Relaxed surfaces of Cs2BaSiO4 (C2/m)

Miller indices refer to the conventional cell with roughly a = 8.1 Å, b = 9.7 Å, c = 8.5 Å, beta = 92.5°. A slab's termination, or an adsorbate's site, needn't be the most stable one. Unless it was free, the lattice is the bulk crystal's, which may come from another functional.

A (11-1) slab (6 Ba, 12 Cs, 24 O and 6 Si atoms), relaxed in r2SCAN:
48
Lattice="6.3034 0 0 -1.3548 10.3418 0 0 0 30.8254" pbc="T T F"
Cs 1.805 2.936 8.298
O 4.958 4.189 8.93
Cs 4.679 0.631 9.054
Ba 0.287 6.291 9.308
O -1.106 8.468 9.433
O 1.56 0.529 9.596
O 2.645 5.256 10.042
Si 4.077 4.433 10.299
Si -0.123 9.457 10.323
O 1.244 8.57 10.626
O 3.77 3.027 11.062
O 5.029 5.446 11.235
Ba 3.553 7.637 11.29
O -0.943 9.736 11.743
Cs 0.482 2.77 11.808
Cs 3.496 0.586 12.559
Cs 0.554 6.514 13.336
Cs 3.63 4.323 13.911
O 3.467 7.853 13.917
Ba -0.868 9.788 14.345
O 5.39 1.69 14.531
O 0.371 4.065 14.687
O 1.381 8.894 15.317
Si 0.139 2.632 15.406
Si 2.792 8.03 15.419
O 1.55 1.768 15.508
O 2.56 6.597 16.138
O 3.845 8.973 16.294
Ba 3.8 0.874 16.48
O 5.768 2.809 16.909
Cs -0.698 6.339 16.914
Cs 2.377 4.148 17.489
Cs -0.565 10.076 18.266
Cs 2.449 7.892 19.017
O 3.874 0.926 19.082
Ba 5.682 3.025 19.535
O 4.206 5.216 19.59
O -0.839 7.635 19.763
O 1.687 2.092 20.199
Si 3.054 1.205 20.503
Si 5.158 6.229 20.526
O 0.286 5.406 20.784
O 1.371 10.133 21.229
O 4.038 2.194 21.393
Ba 2.645 4.371 21.517
Cs 4.555 10.031 21.771
O 4.277 6.473 21.896
Cs 1.127 7.726 22.527

A (001) slab (4 Ba, 8 Cs, 16 O and 4 Si atoms), relaxed in r2SCAN with the first 18 atoms held:
32
Lattice="6.3034 0 0 -1.124 6.2024 0 0 0 33.3313" pbc="T T F"
Ba 4.681 1.12 12.428
Ba 0.267 4.806 12.428
O 2.46 0.826 13.741
O 0.375 2.568 13.741
O 5.167 6.187 14.207
Si 1.038 1.243 14.483
Cs 3.261 3.905 14.477
O 1.247 1.493 16.069
Cs 4.485 1.049 16.666
Cs 0.233 4.6 16.666
O 3.471 4.156 17.262
Si 3.68 4.407 18.848
Cs 1.456 1.744 18.854
O 4.73 5.665 19.124
O 4.343 3.082 19.59
O 2.258 4.823 19.59
Ba 4.451 0.844 20.903
Ba 0.036 4.53 20.903
Cs 4.554 0.836 8.299
O 3.367 4.287 8.923
Cs 1.384 2.358 10.111
Si 3.946 4.531 10.416
O 4.893 5.901 10.536
O 4.842 3.242 10.939
O 2.69 4.8 11.474
O 2.027 0.85 21.857
O -0.125 2.407 22.392
O 5.004 5.951 22.796
Si 0.772 1.118 22.915
Cs 3.334 3.291 23.22
O 1.351 1.363 24.409
Cs 0.164 4.814 25.033

A (111) slab (6 Ba, 12 Cs, 24 O and 6 Si atoms), relaxed in r2SCAN:
48
Lattice="6.3034 0 0 0.8932 10.6682 0 0 0 30.2223" pbc="T T F"
Cs 3.647 7.154 8.1
Cs 1.818 3.698 8.788
O 0.79 1.001 8.937
O 0.925 7.378 9.21
Ba 6.224 9.769 9.211
O 5.499 5.251 9.261
O 3.749 10.095 9.847
Si 6.254 6.391 10.133
Si 1.694 0.539 10.229
O 5.163 7.389 10.887
O 2.302 1.818 11.043
Cs 5.411 2.815 11.118
O 1.48 10.381 11.185
O 0.923 5.737 11.305
Ba 2.565 7.98 11.485
Cs 5.224 10.087 12.674
Cs 2.619 4.177 13.163
Ba 5.881 6.409 13.504
O 1.192 8.498 13.786
Cs 1.233 0.828 13.902
O 3.502 7.231 13.975
O 4.414 1.717 14.28
O 5.757 4.05 14.586
Si 2.254 7.847 14.877
Si 4.943 2.821 15.346
O 1.439 6.619 15.636
O 2.782 8.951 15.942
O 3.695 3.438 16.247
Cs 5.964 9.84 16.32
O 6.004 2.171 16.436
Ba 1.316 4.259 16.718
Cs 4.577 6.491 17.059
Cs 1.972 0.582 17.548
Ba 4.632 2.689 18.737
O 6.273 4.931 18.917
O 5.716 0.288 19.037
Cs 1.785 7.853 19.105
O 4.895 8.85 19.18
O 2.034 3.279 19.336
Si 5.502 10.129 19.993
Si 0.943 4.277 20.089
O 3.448 0.573 20.376
Ba 0.973 0.899 21.011
O 6.271 3.29 21.013
O 1.698 5.418 20.961
O 6.406 9.667 21.286
Cs 5.379 6.97 21.434
Cs 3.549 3.514 22.122

A (110) slab (4 Ba, 8 Cs, 16 O and 4 Si atoms), relaxed in r2SCAN with the first 14 atoms held:
32
Lattice="6.3034 0 0 -0.2308 8.4801 0 0 0 28.0738" pbc="T T F"
O 3.584 5.723 11.944
Ba 5.805 4.401 12.195
Cs 5.84 0.159 12.262
Si 2.162 6.451 12.385
O 2.371 8.028 12.687
Cs 2.811 2.323 13.028
O 1.499 5.666 13.685
O 5.698 3.016 14.389
Cs 4.385 6.359 15.046
O 4.826 0.654 15.387
Si 5.035 2.231 15.689
Cs 1.587 0.043 15.812
Ba 1.391 4.281 15.879
O 3.613 2.959 16.13
O 0.173 3.71 8.648
Cs 5.705 6.619 8.724
O 6.007 0.945 9.093
Si 6.027 2.475 9.626
Cs 2.731 0.425 9.713
Ba 2.477 4.288 9.763
O 4.571 2.833 10.365
O 0.901 2.582 10.847
O 1.151 6.2 11.073
O 6.046 2.482 17.001
O -0.008 6.101 17.227
O 2.626 5.85 17.708
Ba 4.72 4.394 18.311
Si 1.169 6.207 18.448
Cs 4.466 8.257 18.361
O 1.19 7.737 18.981
Cs 1.491 2.063 19.349
O 0.72 4.972 19.426
